Relaxed structures: R-3m RbLuSe2(10-14) on P3221 SiO2(10-10)

3 cells of RbLuSe2(10-14) on 4 of SiO2(10-10), with [3-2-1-1] along [1-210]; the film is strained by −3.3% and −4.4% in the plane and +1.4% along its normal. The learned potential PET-MAD placed the film on the substrate, for up to three pairs of terminations. DFT then relaxed up to 6 Å on each side of the interface, with the rest of the substrate held and the rest of the film rigid, and the same atoms of each slab alone.

The interface (18 Lu, 120 O, 18 Rb, 36 Se and 60 Si atoms), relaxed in r2SCAN+rVV10:
252
Lattice="-9.748 0 0 -4.874 -10.7655 0 0 0 53.76" pbc="T T F"
O -10.149 -6.26 6.926
O -5.275 -6.26 6.926
O -5.275 -0.878 6.926
O -0.401 -0.878 6.926
Si -9.779 -7.012 8.178
Si -4.905 -7.012 8.178
Si -9.779 -1.629 8.178
Si -4.905 -1.629 8.178
O -10.487 -8.347 8.72
O -5.613 -8.347 8.72
O -10.487 -2.964 8.72
O -5.613 -2.964 8.72
O -8.673 -6.57 9.274
O -3.799 -6.57 9.274
O -8.673 -1.187 9.274
O -3.799 -1.187 9.274
O -12.494 -9.588 9.864
O -7.62 -9.588 9.864
O -7.62 -4.205 9.864
O -2.746 -4.205 9.864
Si -11.027 -8.972 10.109
Si -6.153 -8.972 10.109
Si -11.027 -3.589 10.109
Si -6.153 -3.589 10.109
Si -8.588 -5.385 10.385
Si -3.714 -5.385 10.385
Si -8.588 -0.003 10.385
Si -3.714 -0.003 10.385
O -10.067 -10.167 10.616
O -5.193 -10.167 10.616
O -10.067 -4.784 10.616
O -5.193 -4.784 10.616
O -11.06 -7.793 11.212
O -6.186 -7.793 11.212
O -6.186 -2.411 11.212
O -1.312 -2.411 11.212
O -8.052 -6.005 11.769
O -3.178 -6.005 11.769
O -8.052 -0.623 11.769
O -3.178 -0.623 11.769
Si -12.003 -7.187 12.372
Si -7.129 -7.187 12.372
Si -7.129 -1.804 12.372
Si -2.255 -1.804 12.372
O -12.946 -8.37 12.936
O -8.072 -8.37 12.936
O -8.072 -2.987 12.936
O -3.198 -2.987 12.936
O -11.078 -6.573 13.537
O -6.204 -6.573 13.537
O -6.204 -1.19 13.537
O -1.33 -1.19 13.537
O -10.093 -9.575 14.105
O -5.219 -9.575 14.105
O -10.093 -4.193 14.105
O -5.219 -4.193 14.105
Si -13.49 -8.971 14.331
Si -8.616 -8.971 14.331
Si -8.616 -3.588 14.331
Si -3.742 -3.588 14.331
Si -11.053 -5.383 14.631
Si -6.179 -5.383 14.631
Si -6.179 0 14.631
Si -1.305 0 14.631
O -12.53 -10.161 14.857
O -7.656 -10.161 14.857
O -7.656 -4.779 14.857
O -2.782 -4.779 14.857
O -8.641 -7.781 15.425
O -3.767 -7.781 15.425
O -8.641 -2.398 15.425
O -3.767 -2.398 15.425
O -10.51 -5.987 16.023
O -5.636 -5.987 16.023
O -5.636 -0.604 16.023
O -0.762 -0.604 16.023
Si -9.575 -7.177 16.592
Si -4.701 -7.177 16.592
Si -9.575 -1.794 16.592
Si -4.701 -1.794 16.592
O -10.51 -8.367 17.16
O -5.636 -8.367 17.16
O -10.51 -2.984 17.16
O -5.636 -2.984 17.16
O -8.641 -6.573 17.758
O -3.767 -6.573 17.758
O -8.641 -1.19 17.758
O -3.767 -1.19 17.758
O -12.53 -9.575 18.326
O -7.656 -9.575 18.326
O -7.656 -4.193 18.326
O -2.782 -4.193 18.326
Si -11.053 -8.971 18.552
Si -6.179 -8.971 18.552
Si -11.053 -3.588 18.552
Si -6.179 -3.588 18.552
Si -8.616 -5.383 18.852
Si -3.742 -5.383 18.852
Si -8.616 0 18.852
Si -3.742 0 18.852
O -10.093 -10.161 19.078
O -5.219 -10.161 19.078
O -10.093 -4.779 19.078
O -5.219 -4.779 19.078
O -11.078 -7.781 19.646
O -6.204 -7.781 19.646
O -6.204 -2.398 19.646
O -1.33 -2.398 19.646
O -8.073 -5.987 20.244
O -3.199 -5.987 20.244
O -8.073 -0.604 20.244
O -3.199 -0.604 20.244
Si -12.012 -7.177 20.813
Si -7.138 -7.177 20.813
Si -7.138 -1.794 20.813
Si -2.264 -1.794 20.813
O -12.947 -8.367 21.381
O -8.073 -8.367 21.381
O -8.073 -2.984 21.381
O -3.199 -2.984 21.381
O -11.078 -6.573 21.979
O -6.204 -6.573 21.979
O -6.204 -1.19 21.979
O -1.33 -1.19 21.979
O -10.093 -9.575 22.547
O -5.219 -9.575 22.547
O -10.093 -4.193 22.547
O -5.219 -4.193 22.547
Si -13.49 -8.971 22.773
Si -8.616 -8.971 22.773
Si -8.616 -3.588 22.773
Si -3.742 -3.588 22.773
Si -11.048 -10.763 23.063
Si -11.059 -5.404 23.083
Si -6.183 -5.375 23.054
Si -1.282 -0.017 23.084
O -12.531 -10.17 23.294
O -7.627 -10.145 23.33
O -7.679 -4.807 23.264
O -2.769 -4.762 23.311
O -3.806 -2.379 23.794
O -3.855 -7.847 23.927
O -8.618 -7.713 23.869
O -8.515 -2.473 23.951
O -5.635 -5.926 24.438
O -0.661 -0.758 24.401
O -5.577 -0.549 24.433
O -10.607 -6.126 24.455
Si -4.65 -1.733 24.997
Si -9.401 -6.988 25.121
Si -4.66 -7.036 25.085
Si -9.315 -1.691 25.101
O -5.597 -2.796 25.72
O -3.524 -6.266 25.939
O -3.448 -1.208 25.898
O -5.667 -7.875 26.013
O -10.04 -3.048 25.956
O -9.683 -8.209 26.123
O -8.8 -5.718 26.086
O -8.367 -1.05 26.215
O -6.359 -10.292 26.491
O -11.19 -10.258 26.829
Si -8.946 -4.272 26.788
O -13.687 -9.412 27.004
Si -2.695 -0.399 27.041
O -2.691 -4.122 27.083
Si -5.532 -9.034 27.169
O -7.552 -3.646 27.159
Si -5.922 -3.314 27.234
Si -12.698 -10.641 27.26
Si -3.728 -5.408 27.297
O -5.209 -4.764 27.344
Si -10.003 -9.264 27.352
Si -1.462 -3.165 27.351
O -8.69 -10.207 27.708
O -1.869 -1.68 27.818
O -10.011 -4.078 28.044
O -5.489 -2.252 28.324
O -6.09 -8.78 28.6
O -10.422 -8.402 28.602
Se -3.649 -6.824 28.984
Rb -7.93 -6.973 29.213
Se -7.874 -0.312 29.498
Lu -11.397 -8.523 30.396
Lu -5.416 -1.812 30.373
Rb -6.147 -10.441 30.631
Se -6.285 -4.405 30.664
Rb -9.345 -3.222 30.816
Se -2.847 -2.598 30.977
Se -9.288 -9.997 31.089
Lu -3.696 -5.078 31.064
Se -10.787 -6.035 31.229
Se -12.287 -8.878 33.176
Se -5.775 -1.765 33.424
Rb -5.749 -8.083 33.513
Se -4.054 -5.336 33.711
Lu -9.746 -9.969 33.794
Rb -7.271 -4.621 33.836
Lu -11.241 -6.358 33.897
Lu -3.197 -2.688 33.904
Rb -8.862 -0.906 34.021
Se -2.27 -0.158 34.138
Se -8.781 -7.432 34.2
Se -10.396 -3.726 34.168
Se -9.873 -10.003 36.691
Se -11.498 -6.415 36.691
Se -3.374 -2.826 36.691
Rb -12.999 -9.241 36.957
Lu -8.938 -7.444 36.955
Rb -4.875 -5.652 36.957
Lu -10.563 -3.856 36.955
Rb -6.5 -2.063 36.957
Lu -2.439 -0.267 36.955
Se -6.376 -8.474 37.219
Se -8 -4.885 37.219
Se -9.625 -1.297 37.219
Se -9.066 -7.494 39.782
Se -10.691 -3.905 39.782
Se -2.567 -0.317 39.782
Rb -10.567 -10.319 40.048
Lu -6.506 -8.523 40.047
Rb -12.191 -6.731 40.048
Lu -8.131 -4.934 40.047
Rb -4.068 -3.142 40.048
Lu -9.755 -1.346 40.047
Se -13.692 -9.553 40.311
Se -5.569 -5.964 40.311
Se -7.193 -2.376 40.311
Se -6.638 -8.593 42.901
Se -8.263 -5.004 42.901
Se -9.888 -1.416 42.901
Lu -13.863 -9.621 43.139
Lu -5.74 -6.033 43.139
Lu -7.365 -2.444 43.139
Se -11.255 -10.614 43.268
Rb -9.717 -7.795 43.271
Se -12.88 -7.026 43.268
Rb -11.341 -4.206 43.271
Se -4.757 -3.437 43.268
Rb -3.218 -0.618 43.271
Lu -11.287 -10.633 45.968
Se -13.893 -9.641 45.983
Lu -12.911 -7.045 45.968
Se -5.77 -6.053 45.983
Lu -4.788 -3.456 45.968
Se -7.394 -2.464 45.983
Se -10.496 -8.119 46.59
Se -2.373 -4.531 46.59
Se -3.998 -0.942 46.59
Rb -7.27 -8.857 46.767
Rb -8.895 -5.269 46.767
Rb -0.771 -1.68 46.767

The strained slab of R-3m RbLuSe2(10-14) alone (18 Lu, 18 Rb and 36 Se atoms), relaxed in r2SCAN+rVV10:
72
Lattice="-9.748 0 0 -4.874 -10.7655 0 0 0 30.24" pbc="T T F"
Rb -6.612 -10.707 6.906
Rb -8.235 -7.122 6.915
Rb -9.861 -3.534 6.862
Se -6.624 -4.265 7.049
Se -8.249 -0.678 7.049
Se -4.999 -7.853 7.052
Se -9.751 -9.933 7.655
Lu -12.338 -8.931 7.675
Se -11.375 -6.343 7.654
Lu -4.215 -5.342 7.675
Se -3.25 -2.755 7.654
Lu -5.839 -1.755 7.675
Se -12.376 -8.952 10.357
Rb -5.8 -8.189 10.399
Se -4.253 -5.362 10.357
Rb -7.428 -4.599 10.392
Se -5.876 -1.774 10.357
Rb -9.052 -1.016 10.391
Lu -9.784 -9.951 10.503
Lu -11.409 -6.362 10.502
Lu -3.284 -2.774 10.503
Se -8.895 -7.396 10.736
Se -10.521 -3.808 10.738
Se -2.396 -0.218 10.736
Se -9.956 -10.021 13.32
Se -11.58 -6.432 13.32
Se -3.457 -2.844 13.32
Rb -13.081 -9.258 13.586
Lu -9.02 -7.461 13.584
Rb -4.958 -5.669 13.586
Lu -10.645 -3.873 13.584
Rb -6.582 -2.081 13.586
Lu -2.522 -0.284 13.584
Se -6.458 -8.491 13.849
Se -8.083 -4.902 13.849
Se -9.707 -1.314 13.849
Se -9.149 -7.511 16.412
Se -10.773 -3.922 16.412
Se -2.65 -0.334 16.412
Rb -10.649 -10.337 16.678
Lu -6.589 -8.54 16.676
Rb -12.274 -6.748 16.678
Lu -8.213 -4.952 16.676
Rb -4.151 -3.16 16.678
Lu -9.838 -1.363 16.676
Se -13.774 -9.57 16.94
Se -5.651 -5.981 16.94
Se -7.276 -2.393 16.94
Se -6.721 -8.61 19.53
Se -8.346 -5.021 19.53
Se -9.97 -1.433 19.53
Lu -13.946 -9.639 19.768
Lu -5.822 -6.05 19.768
Lu -7.447 -2.462 19.768
Se -11.338 -10.632 19.897
Rb -9.799 -7.812 19.9
Se -3.214 -7.043 19.897
Rb -11.424 -4.223 19.9
Se -4.839 -3.454 19.897
Rb -3.3 -0.635 19.9
Lu -11.369 -10.651 22.597
Se -13.976 -9.658 22.612
Lu -3.246 -7.062 22.597
Se -5.852 -6.07 22.612
Lu -4.87 -3.474 22.597
Se -7.477 -2.481 22.612
Se -10.579 -8.136 23.219
Se -2.456 -4.548 23.219
Se -4.08 -0.959 23.219
Rb -7.353 -8.874 23.396
Rb -8.977 -5.286 23.396
Rb -0.854 -1.698 23.396

The interface (18 Lu, 120 O, 18 Rb, 36 Se and 60 Si atoms), relaxed in r2SCAN+rVV10:
252
Lattice="-9.748 0 0 -4.874 -10.7655 0 0 0 53.76" pbc="T T F"
O -8.764 -6.82 7.38
O -3.89 -6.82 7.38
O -8.764 -1.437 7.38
O -3.89 -1.437 7.38
O -11.87 -10.005 7.619
O -6.995 -10.005 7.619
O -6.995 -4.622 7.619
O -2.122 -4.622 7.619
Si -8.28 -5.601 8.17
Si -3.406 -5.601 8.17
Si -8.28 -0.218 8.17
Si -3.406 -0.218 8.17
Si -10.784 -9.182 8.387
Si -5.91 -9.182 8.387
Si -10.784 -3.799 8.387
Si -5.91 -3.799 8.387
O -9.342 -9.734 8.476
O -4.468 -9.734 8.476
O -9.342 -4.351 8.476
O -4.468 -4.351 8.476
O -11.064 -7.963 9.332
O -6.19 -7.963 9.332
O -6.19 -2.581 9.332
O -1.316 -2.581 9.332
O -7.778 -5.902 9.734
O -2.904 -5.902 9.734
O -7.778 -0.52 9.734
O -2.904 -0.52 9.734
Si -11.986 -7.179 10.429
Si -7.112 -7.179 10.429
Si -7.112 -1.796 10.429
Si -2.238 -1.796 10.429
O -12.996 -8.296 11.004
O -8.122 -8.296 11.004
O -8.122 -2.913 11.004
O -3.248 -2.913 11.004
O -11.05 -6.605 11.615
O -6.176 -6.605 11.615
O -6.176 -1.223 11.615
O -1.302 -1.223 11.615
O -10.09 -9.585 12.139
O -5.216 -9.585 12.139
O -10.09 -4.202 12.139
O -5.216 -4.202 12.139
Si -13.493 -8.963 12.384
Si -8.619 -8.963 12.384
Si -8.619 -3.581 12.384
Si -3.745 -3.581 12.384
Si -11.053 -5.383 12.684
Si -6.179 -5.383 12.684
Si -6.179 0 12.684
Si -1.305 0 12.684
O -12.53 -10.161 12.91
O -7.656 -10.161 12.91
O -7.656 -4.779 12.91
O -2.782 -4.779 12.91
O -8.641 -7.781 13.479
O -3.767 -7.781 13.479
O -8.641 -2.398 13.479
O -3.767 -2.398 13.479
O -10.51 -5.987 14.077
O -5.636 -5.987 14.077
O -5.636 -0.604 14.077
O -0.762 -0.604 14.077
Si -9.575 -7.177 14.645
Si -4.701 -7.177 14.645
Si -9.575 -1.794 14.645
Si -4.701 -1.794 14.645
O -10.51 -8.367 15.213
O -5.636 -8.367 15.213
O -10.51 -2.984 15.213
O -5.636 -2.984 15.213
O -8.641 -6.573 15.811
O -3.767 -6.573 15.811
O -8.641 -1.19 15.811
O -3.767 -1.19 15.811
O -12.53 -9.575 16.38
O -7.656 -9.575 16.38
O -7.656 -4.193 16.38
O -2.782 -4.193 16.38
Si -11.053 -8.971 16.605
Si -6.179 -8.971 16.605
Si -11.053 -3.588 16.605
Si -6.179 -3.588 16.605
Si -8.616 -5.383 16.905
Si -3.742 -5.383 16.905
Si -8.616 0 16.905
Si -3.742 0 16.905
O -10.093 -10.161 17.131
O -5.219 -10.161 17.131
O -10.093 -4.779 17.131
O -5.219 -4.779 17.131
O -11.078 -7.781 17.7
O -6.204 -7.781 17.7
O -6.204 -2.398 17.7
O -1.33 -2.398 17.7
O -8.073 -5.987 18.298
O -3.199 -5.987 18.298
O -8.073 -0.604 18.298
O -3.199 -0.604 18.298
Si -12.012 -7.177 18.866
Si -7.138 -7.177 18.866
Si -7.138 -1.794 18.866
Si -2.264 -1.794 18.866
O -12.947 -8.367 19.434
O -8.073 -8.367 19.434
O -8.073 -2.984 19.434
O -3.199 -2.984 19.434
O -11.078 -6.573 20.032
O -6.204 -6.573 20.032
O -6.204 -1.19 20.032
O -1.33 -1.19 20.032
O -10.093 -9.575 20.601
O -5.219 -9.575 20.601
O -10.093 -4.193 20.601
O -5.219 -4.193 20.601
Si -13.49 -8.971 20.826
Si -8.616 -8.971 20.826
Si -8.616 -3.588 20.826
Si -3.742 -3.588 20.826
Si -11.053 -5.383 21.126
Si -6.179 -5.383 21.126
Si -6.179 0 21.126
Si -1.305 0 21.126
O -12.53 -10.161 21.352
O -7.656 -10.161 21.352
O -7.656 -4.779 21.352
O -2.782 -4.779 21.352
O -8.641 -7.781 21.921
O -3.767 -7.781 21.921
O -8.641 -2.398 21.921
O -3.767 -2.398 21.921
O -10.529 -5.992 22.523
O -5.634 -5.973 22.521
O -5.609 -0.58 22.515
O -0.783 -0.642 22.518
Si -9.574 -7.174 23.079
Si -4.687 -7.159 23.079
Si -9.456 -1.692 23.113
Si -4.646 -1.73 23.114
O -5.58 -8.372 23.646
O -10.506 -8.34 23.721
O -5.582 -2.839 23.819
O -10.222 -2.908 23.886
O -8.478 -0.928 24.133
O -8.595 -6.525 24.17
O -3.712 -6.529 24.199
O -3.675 -1.042 24.222
O -2.719 -4.106 24.579
O -7.581 -4.229 24.78
O -7.565 -9.437 24.942
Si -6.058 -8.867 25.111
Si -11.027 -3.58 25.071
O -12.416 -9.479 25.225
Si -10.934 -8.866 25.192
Si -3.656 -5.292 25.227
Si -6.146 -3.543 25.162
Si -8.49 -5.421 25.335
Si -8.495 -10.668 25.378
Si -13.429 -10.735 25.456
O -5.162 -10.116 25.591
O -10.183 -5.007 25.55
O -5.11 -4.723 25.554
O -9.961 -10.063 25.692
O -5.963 -7.573 26.068
O -10.752 -7.616 26.221
O -1.441 -2.582 26.326
O -6.334 -2.502 26.367
O -2.825 -5.77 26.529
O -8.093 -6.186 26.67
O -3.102 -0.615 26.746
Si -11.014 -6.113 26.752
O -8.264 -0.86 26.75
Si -2.699 -2.092 27.218
O -8.594 -3.541 27.311
Si -6.881 -7.11 27.356
Si -7.643 -2.256 27.367
O -3.608 -3.068 27.941
O -7.456 -8.386 28.091
O -10.445 -5.687 28.121
Rb -10.21 -9.691 28.767
Se -6.003 -5.691 28.855
Lu -8.803 -4.736 29.122
Se -13.852 -9.119 29.544
Se -7.213 -1.925 29.535
Rb -12.405 -6.158 30.037
Lu -6.729 -8.268 30.104
Se -10.682 -3.31 30.43
Lu -9.717 -0.77 30.415
Rb -4.265 -2.975 30.491
Se -2.613 -0.082 30.478
Se -9.193 -7.104 30.61
Rb -12.698 -8.67 32.839
Se -6.202 -7.952 32.885
Se -7.79 -4.296 32.944
Se -9.447 -0.709 33.063
Lu -7.197 -10.493 33.348
Lu -8.728 -6.84 33.283
Lu -10.314 -3.356 33.309
Rb -6.28 -1.455 33.27
Rb -4.723 -5.161 33.514
Se -9.662 -9.438 33.616
Se -11.318 -5.859 33.575
Se -3.154 -2.326 33.609
Se -6.964 -10.419 36.13
Se -8.588 -6.83 36.13
Se -10.213 -3.242 36.13
Lu -9.524 -9.39 36.394
Rb -5.463 -7.593 36.396
Lu -11.148 -5.801 36.394
Rb -7.088 -4.005 36.396
Lu -3.025 -2.213 36.394
Rb -8.712 -0.416 36.396
Se -12.086 -8.36 36.659
Se -3.963 -4.772 36.659
Se -5.587 -1.183 36.659
Se -9.395 -9.34 39.222
Se -11.02 -5.752 39.222
Se -2.897 -2.163 39.222
Rb -6.27 -10.103 39.488
Lu -11.955 -8.311 39.486
Rb -7.895 -6.514 39.488
Lu -3.832 -4.722 39.486
Rb -9.519 -2.926 39.488
Lu -5.457 -1.134 39.486
Se -4.77 -7.281 39.751
Se -6.394 -3.693 39.751
Se -8.019 -0.104 39.751
Se -11.823 -8.241 42.341
Se -3.7 -4.652 42.341
Se -5.324 -1.064 42.341
Lu -4.598 -7.213 42.579
Lu -6.223 -3.624 42.579
Lu -7.848 -0.035 42.579
Se -5.582 -9.808 42.708
Rb -8.745 -9.039 42.71
Se -7.206 -6.22 42.708
Rb -10.37 -5.451 42.71
Se -8.831 -2.631 42.708
Rb -2.246 -1.862 42.71
Lu -5.55 -9.789 45.408
Se -4.569 -7.193 45.422
Lu -7.175 -6.2 45.408
Se -6.193 -3.604 45.422
Lu -8.8 -2.612 45.408
Se -7.818 -0.016 45.422
Se -7.965 -8.715 46.029
Se -9.59 -5.126 46.029
Se -1.466 -1.538 46.029
Rb -11.191 -7.977 46.206
Rb -3.068 -4.388 46.206
Rb -4.693 -0.8 46.206
